Relaxed surfaces of FeVO4 (Cmcm)

Miller indices refer to the conventional cell with roughly a = 5.6 Å, b = 8.3 Å, c = 6.1 Å. A slab's termination, or an adsorbate's site, needn't be the most stable one. Unless it was free, the lattice is the bulk crystal's, which may come from another functional.

A (011) slab with OH added as an adsorbate (8 Fe, 1 H, 33 O and 8 V atoms, net moment 1 μB), relaxed in r2SCAN with the first 31 atoms held:
50
Lattice="5.5966 0 0 0 10.2901 0 0 0 24.2367" pbc="T T F"
O 0 1.034 5.773
O 0 6.282 6.137
O 1.407 8.803 6.163
O 4.19 8.803 6.163
V 0 7.961 6.631
Fe 2.798 9.55 7.183
V 0 1.393 7.304
O 0 3.133 7.41
Fe 0 4.944 7.394
O 1.509 0.682 8.024
O 4.088 0.682 8.024
O 0 7.964 8.33
O 2.798 3.18 8.532
O 1.338 5.575 8.61
O 4.259 5.575 8.61
O 2.798 8.278 8.609
V 2.798 4.732 9.13
Fe 2.798 1.407 9.352
Fe 0 6.769 9.771
V 2.798 8.463 10.269
O 2.798 10.098 10.522
O 1.464 2.156 10.803
O 4.132 2.156 10.803
O 2.798 4.665 10.782
O 0 5.205 10.95
O 1.334 7.715 10.929
O 4.263 7.715 10.929
O 0 10.062 11.21
V 0 1.408 11.463
Fe 2.798 3.101 11.961
Fe 0 8.464 12.38
V 0.079 5.127 12.605
O 0.029 1.519 13.13
O 4.233 4.257 13.12
O 1.564 4.325 13.164
O 0.086 6.675 13.213
O 2.828 1.88 13.396
O 4.089 8.91 13.447
O 1.023 9.2 13.46
Fe 2.941 4.788 14.426
Fe 0.175 0.215 14.618
O 3.409 6.426 14.996
V 3.775 8.132 14.994
V 2.898 1.808 15.084
O 4.286 0.944 15.53
O 1.482 1.023 15.635
O 2.946 3.444 15.668
O 5.317 8.715 15.836
O 2.585 8.824 15.756
H 5.216 9.035 16.741

A (011) slab with OH added as an adsorbate (8 Fe, 1 H, 33 O and 8 V atoms, net moment 1 μB), relaxed in r2SCAN with the first 31 atoms held:
50
Lattice="5.5966 0 0 0 10.2901 0 0 0 24.2367" pbc="T T F"
O 0 1.034 5.773
O 0 6.282 6.137
O 1.407 8.803 6.163
O 4.19 8.803 6.163
V 0 7.961 6.631
Fe 2.798 9.55 7.183
V 0 1.393 7.304
O 0 3.133 7.41
Fe 0 4.944 7.394
O 1.509 0.682 8.024
O 4.088 0.682 8.024
O 0 7.964 8.33
O 2.798 3.18 8.532
O 1.338 5.575 8.61
O 4.259 5.575 8.61
O 2.798 8.278 8.609
V 2.798 4.732 9.13
Fe 2.798 1.407 9.352
Fe 0 6.769 9.771
V 2.798 8.463 10.269
O 2.798 10.098 10.522
O 1.464 2.156 10.803
O 4.132 2.156 10.803
O 2.798 4.665 10.782
O 0 5.205 10.95
O 1.334 7.715 10.929
O 4.263 7.715 10.929
O 0 10.062 11.21
V 0 1.408 11.463
Fe 2.798 3.101 11.961
Fe 0 8.464 12.38
V 0.018 5.126 12.615
O 5.574 1.596 13.126
O 4.163 4.258 13.134
O 1.536 4.363 13.166
O 5.555 6.686 13.191
O 2.75 1.782 13.316
O 4.252 9.188 13.634
O 1.249 9.18 13.707
O 2.694 6.704 13.775
V 2.764 8.375 14.247
Fe 2.851 5.011 14.45
Fe 5.518 0.303 14.522
V 2.715 1.812 15.002
O 2.609 3.501 15.4
O 1.353 0.946 15.543
O 4.137 1.026 15.544
O 3.755 5.641 15.817
O 2.869 8.381 15.833
H 3.652 6.606 15.928

A (011) slab (8 Fe, 32 O and 8 V atoms), relaxed in r2SCAN with the first 31 atoms held:
48
Lattice="5.5966 0 0 0 10.2901 0 0 0 24.2367" pbc="T T F"
O 0 1.034 5.773
O 0 6.282 6.137
O 1.407 8.803 6.163
O 4.19 8.803 6.163
V 0 7.961 6.631
Fe 2.798 9.55 7.183
V 0 1.393 7.304
O 0 3.133 7.41
Fe 0 4.944 7.394
O 1.509 0.682 8.024
O 4.088 0.682 8.024
O 0 7.964 8.33
O 2.798 3.18 8.532
O 1.338 5.575 8.61
O 4.259 5.575 8.61
O 2.798 8.278 8.609
V 2.798 4.732 9.13
Fe 2.798 1.407 9.352
Fe 0 6.769 9.771
V 2.798 8.463 10.269
O 2.798 10.098 10.522
O 1.464 2.156 10.803
O 4.132 2.156 10.803
O 2.798 4.665 10.782
O 0 5.205 10.95
O 1.334 7.715 10.929
O 4.263 7.715 10.929
O 0 10.062 11.21
V 0 1.408 11.463
Fe 2.798 3.101 11.961
Fe 0 8.464 12.38
V 0 5.139 12.602
O 0 1.593 13.123
O 1.46 4.295 13.121
O 4.136 4.295 13.121
O 0 6.691 13.2
O 2.798 1.907 13.402
O 1.29 9.189 13.708
O 4.307 9.189 13.708
Fe 2.798 4.927 14.338
O 2.799 6.738 14.319
V 2.798 8.477 14.428
Fe 0 0.32 14.548
V 2.798 1.909 15.101
O 1.391 1.067 15.569
O 4.205 1.068 15.569
O 2.798 3.589 15.594
O 2.798 8.833 15.96

A (011) slab (8 Fe, 32 O and 8 V atoms), relaxed in HSE06+D4 with the first 31 atoms held:
48
Lattice="5.5966 0 0 0 10.2901 0 0 0 24.2367" pbc="T T F"
O 0 1.034 5.773
O 0 6.282 6.137
O 1.407 8.803 6.163
O 4.19 8.803 6.163
V 0 7.961 6.631
Fe 2.798 9.55 7.183
V 0 1.393 7.304
O 0 3.133 7.41
Fe 0 4.944 7.394
O 1.509 0.682 8.024
O 4.088 0.682 8.024
O 0 7.964 8.33
O 2.798 3.18 8.532
O 1.338 5.575 8.61
O 4.259 5.575 8.61
O 2.798 8.278 8.609
V 2.798 4.732 9.13
Fe 2.798 1.407 9.352
Fe 0 6.769 9.771
V 2.798 8.463 10.269
O 2.798 10.098 10.522
O 1.464 2.156 10.803
O 4.132 2.156 10.803
O 2.798 4.665 10.782
O 0 5.205 10.95
O 1.334 7.715 10.929
O 4.263 7.715 10.929
O 0 10.062 11.21
V 0 1.408 11.463
Fe 2.798 3.101 11.961
Fe 0 8.464 12.38
V 0 5.134 12.583
O 0 1.592 13.098
O 1.454 4.299 13.101
O 4.142 4.299 13.101
O 0 6.664 13.182
O 2.798 1.904 13.404
O 1.293 9.176 13.707
O 4.304 9.176 13.707
Fe 2.798 4.926 14.314
O 2.798 6.743 14.316
V 2.798 8.468 14.418
Fe 0 0.316 14.539
V 2.798 1.912 15.081
O 1.401 1.079 15.542
O 4.195 1.079 15.542
O 2.798 3.582 15.565
O 2.798 8.821 15.93

A (011) slab with OH added as an adsorbate (8 Fe, 1 H, 33 O and 8 V atoms, net moment 1 μB), relaxed in HSE06+D4 with the first 31 atoms held:
50
Lattice="5.5966 0 0 0 10.2901 0 0 0 24.2367" pbc="T T F"
O 0 1.034 5.773
O 0 6.282 6.137
O 1.407 8.803 6.163
O 4.19 8.803 6.163
V 0 7.961 6.631
Fe 2.798 9.55 7.183
V 0 1.393 7.304
O 0 3.133 7.41
Fe 0 4.944 7.394
O 1.509 0.682 8.024
O 4.088 0.682 8.024
O 0 7.964 8.33
O 2.798 3.18 8.532
O 1.338 5.575 8.61
O 4.259 5.575 8.61
O 2.798 8.278 8.609
V 2.798 4.732 9.13
Fe 2.798 1.407 9.352
Fe 0 6.769 9.771
V 2.798 8.463 10.269
O 2.798 10.098 10.522
O 1.464 2.156 10.803
O 4.132 2.156 10.803
O 2.798 4.665 10.782
O 0 5.205 10.95
O 1.334 7.715 10.929
O 4.263 7.715 10.929
O 0 10.062 11.21
V 0 1.408 11.463
Fe 2.798 3.101 11.961
Fe 0 8.464 12.38
V 5.578 5.124 12.596
O 0.025 1.597 13.1
O 1.425 4.263 13.113
O 4.065 4.368 13.145
O 0.039 6.661 13.173
O 2.851 1.774 13.317
O 1.347 9.173 13.635
O 4.342 9.169 13.706
O 2.897 6.71 13.77
V 2.833 8.37 14.235
Fe 2.74 5.007 14.417
Fe 0.08 0.304 14.515
V 2.883 1.819 14.982
O 2.984 3.502 15.365
O 1.472 1.038 15.517
O 4.239 0.968 15.518
O 1.838 5.627 15.782
O 2.732 8.376 15.801
H 1.951 6.587 15.894
